Relaxed crystal structures

Mg2Cu3Zn (R-3m), relaxed in PBE:
{"group": "R-3m", "cell": {"a": 5.061, "c": 12.143}, "sites": [["Mg", "6c", 0, 0, 0.3759], ["Zn", "3a", 0, 0, 0], ["Cu", "9d", 0.5, 0, 0.5]]}

LiScCu2 (Fm-3m), relaxed in PBE:
{"group": "Fm-3m", "cell": {"a": 6.275}, "sites": [["Li", "4a", 0, 0, 0], ["Cu", "8c", 0.25, 0.25, 0.25], ["Sc", "4b", 0.5, 0.5, 0.5]]}

ScMgCu4 (F-43m), relaxed in PBE:
{"group": "F-43m", "cell": {"a": 7.076}, "sites": [["Mg", "4a", 0, 0, 0], ["Sc", "4c", 0.25, 0.25, 0.25], ["Cu", "16e", 0.6254, 0.6254, 0.6254]]}

LiThCu4 (F-43m), relaxed in PBE:
{"group": "F-43m", "cell": {"a": 7.266}, "sites": [["Li", "4a", 0, 0, 0], ["Th", "4c", 0.25, 0.25, 0.25], ["Cu", "16e", 0.6275, 0.6275, 0.6275]]}

ScCu4Zn (F-43m), relaxed in PBE:
{"group": "F-43m", "cell": {"a": 6.953}, "sites": [["Zn", "4a", 0, 0, 0], ["Sc", "4c", 0.25, 0.25, 0.25], ["Cu", "16e", 0.6255, 0.6255, 0.6255]]}
